Relaxed surfaces of Ga3Ta2AlSb2O16 (P1)

Miller indices refer to the conventional cell with roughly a = 5.5 Å, b = 9.2 Å, c = 5.5 Å, alpha = 90.0°, beta = 113.5°, gamma = 90.0°. A slab's termination, or an adsorbate's site, needn't be the most stable one. Unless it was free, the lattice is the bulk crystal's, which may come from another functional.

A (010) slab (1 Al, 3 Ga, 16 O, 2 Sb and 2 Ta atoms), relaxed in r2SCAN with the first 14 atoms held:
24
Lattice="5.5071 0 0 -2.2015 5.0477 0 0 0 23.628" pbc="T T F"
O 4.169 0.868 6.079
O 0.242 3.437 6.081
Sb -1.05 2.46 7.094
Ga 0.698 4.971 7.107
O -1.084 4.336 7.937
O 2.787 1.811 7.976
O 0.126 1.787 8.523
O 1.732 4.234 8.524
Al 1.724 2.521 9.374
Sb 3.309 5.026 9.397
O 1.602 0.808 10.26
O 3.246 3.264 10.288
O 0.551 3.298 10.733
O 4.349 0.757 10.789
Ga -1.084 2.523 11.692
Ta 0.539 4.928 11.667
O -1.093 4.372 12.527
O 2.795 1.778 12.581
O -0.048 1.901 13.183
O 1.585 4.389 13.181
Ga 0.041 0.014 13.944
Ta 1.773 2.427 14.02
O 1.362 0.917 14.997
O 2.962 3.498 14.966

A (010) slab (1 Al, 3 Ga, 16 O, 2 Sb and 2 Ta atoms), relaxed in r2SCAN with the first 14 atoms held:
24
Lattice="5.5071 0 0 -2.2015 5.0477 0 0 0 23.628" pbc="T T F"
O 1.35 0.921 6.131
O 2.953 3.497 6.166
Ta 1.754 2.432 7.108
Ga 0.031 0.019 7.185
O 1.575 4.403 7.93
O -0.063 1.91 7.953
O 2.778 1.786 8.551
O -1.103 4.377 8.602
Ta 0.532 4.943 9.437
Ga 4.399 2.524 9.47
O 4.349 0.757 10.339
O 0.551 3.298 10.395
O 3.246 3.264 10.84
O 1.602 0.808 10.868
Sb 3.316 5.023 11.726
Al 1.722 2.524 11.762
O 0.128 1.785 12.605
O 1.736 4.235 12.604
O 2.788 1.811 13.154
O -1.08 4.334 13.188
Sb -1.047 2.46 14.034
Ga 0.702 4.971 14.021
O 4.172 0.868 15.05
O 0.244 3.438 15.047

A (010) slab with H added as an adsorbate (1 Al, 3 Ga, 1 H, 16 O, 2 Sb and 2 Ta atoms, net moment 1 μB), relaxed in r2SCAN with the first 14 atoms held:
25
Lattice="-2.2015 5.0477 0 -5.5071 0 0 0 0 23.628" pbc="T T F"
O -4.157 0.921 6.131
O -2.554 3.497 6.166
Ta -3.754 2.432 7.108
Ga -5.476 0.019 7.185
O -3.933 4.403 7.93
O -5.57 1.91 7.953
O -2.729 1.786 8.551
O -6.61 4.377 8.602
Ta -4.975 4.943 9.437
Ga -1.108 2.524 9.47
O -1.158 0.757 10.339
O -4.956 3.298 10.395
O -2.262 3.264 10.84
O -3.905 0.808 10.868
Al -3.805 2.505 11.741
Sb -7.684 5.03 11.74
O -3.717 4.171 12.594
O -5.444 1.776 12.667
O -2.753 1.699 13.051
O -6.509 4.336 13.192
Ga -4.815 4.97 13.858
Sb -1.222 2.431 14.117
O -1.39 0.714 15.04
O -4.935 3.324 14.963
H -4.944 3.477 15.915

A (010) slab with H added as an adsorbate (1 Al, 3 Ga, 1 H, 16 O, 2 Sb and 2 Ta atoms, net moment 1 μB), relaxed in r2SCAN with the first 14 atoms held:
25
Lattice="-2.2015 5.0477 0 -5.5071 0 0 0 0 23.628" pbc="T T F"
O -4.157 0.921 6.131
O -2.554 3.497 6.166
Ta -3.754 2.432 7.108
Ga -5.476 0.019 7.185
O -3.933 4.403 7.93
O -5.57 1.91 7.953
O -2.729 1.786 8.551
O -6.61 4.377 8.602
Ta -4.975 4.943 9.437
Ga -1.108 2.524 9.47
O -1.158 0.757 10.339
O -4.956 3.298 10.395
O -2.262 3.264 10.84
O -3.905 0.808 10.868
Al -3.812 2.508 11.739
Sb -7.684 5.031 11.742
O -5.451 1.786 12.648
O -3.719 4.175 12.597
O -2.788 1.71 13.079
O -6.503 4.346 13.188
Ga -4.808 4.984 13.869
Sb -1.212 2.444 14.107
O -1.319 0.716 14.997
O -5.092 3.454 15.049
H -4.343 3.038 15.49

A (010) slab (1 Al, 3 Ga, 16 O, 2 Sb and 2 Ta atoms), relaxed in HSE06+D4 with the first 14 atoms held:
24
Lattice="-2.2015 5.0477 0 -5.5071 0 0 0 0 23.628" pbc="T T F"
O -4.157 0.921 6.131
O -2.554 3.497 6.166
Ta -3.754 2.432 7.108
Ga -5.476 0.019 7.185
O -3.933 4.403 7.93
O -5.57 1.91 7.953
O -2.729 1.786 8.551
O -6.61 4.377 8.602
Ta -4.975 4.943 9.437
Ga -1.108 2.524 9.47
O -1.158 0.757 10.339
O -4.956 3.298 10.395
O -2.262 3.264 10.84
O -3.905 0.808 10.868
Sb -2.19 5.021 11.708
Al -3.784 2.527 11.75
O -5.38 1.777 12.583
O -3.767 4.244 12.58
O -2.72 1.828 13.132
O -6.592 4.328 13.154
Sb -6.554 2.46 13.986
Ga -4.808 4.97 13.989
O -1.344 0.88 15
O -5.28 3.438 15

A (010) slab with H added as an adsorbate (1 Al, 3 Ga, 1 H, 16 O, 2 Sb and 2 Ta atoms, net moment 1 μB), relaxed in HSE06+D4 with the first 14 atoms held:
25
Lattice="-2.2015 5.0477 0 -5.5071 0 0 0 0 23.628" pbc="T T F"
O -4.157 0.921 6.131
O -2.554 3.497 6.166
Ta -3.754 2.432 7.108
Ga -5.476 0.019 7.185
O -3.933 4.403 7.93
O -5.57 1.91 7.953
O -2.729 1.786 8.551
O -6.61 4.377 8.602
Ta -4.975 4.943 9.437
Ga -1.108 2.524 9.47
O -1.158 0.757 10.339
O -4.956 3.298 10.395
O -2.262 3.264 10.84
O -3.905 0.808 10.868
Al -3.805 2.508 11.729
Sb -7.684 5.028 11.723
O -5.452 1.768 12.641
O -3.713 4.179 12.571
O -2.763 1.707 13.029
O -6.513 4.337 13.158
Ga -4.822 4.976 13.822
Sb -1.223 2.431 14.069
O -4.959 3.331 14.923
O -1.403 0.729 14.996
H -4.947 3.455 15.876

A (010) slab with H added as an adsorbate (1 Al, 3 Ga, 1 H, 16 O, 2 Sb and 2 Ta atoms, net moment 1 μB), relaxed in HSE06+D4 with the first 14 atoms held:
25
Lattice="-2.2015 5.0477 0 -5.5071 0 0 0 0 23.628" pbc="T T F"
O -4.157 0.921 6.131
O -2.554 3.497 6.166
Ta -3.754 2.432 7.108
Ga -5.476 0.019 7.185
O -3.933 4.403 7.93
O -5.57 1.91 7.953
O -2.729 1.786 8.551
O -6.61 4.377 8.602
Ta -4.975 4.943 9.437
Ga -1.108 2.524 9.47
O -1.158 0.757 10.339
O -4.956 3.298 10.395
O -2.262 3.264 10.84
O -3.905 0.808 10.868
Al -3.812 2.51 11.727
Sb -7.683 5.029 11.724
O -5.456 1.778 12.623
O -3.714 4.182 12.573
O -2.794 1.717 13.056
O -6.507 4.345 13.155
Ga -4.814 4.988 13.832
Sb -1.213 2.444 14.058
O -1.333 0.731 14.954
O -5.102 3.452 15.003
H -4.357 3.038 15.447
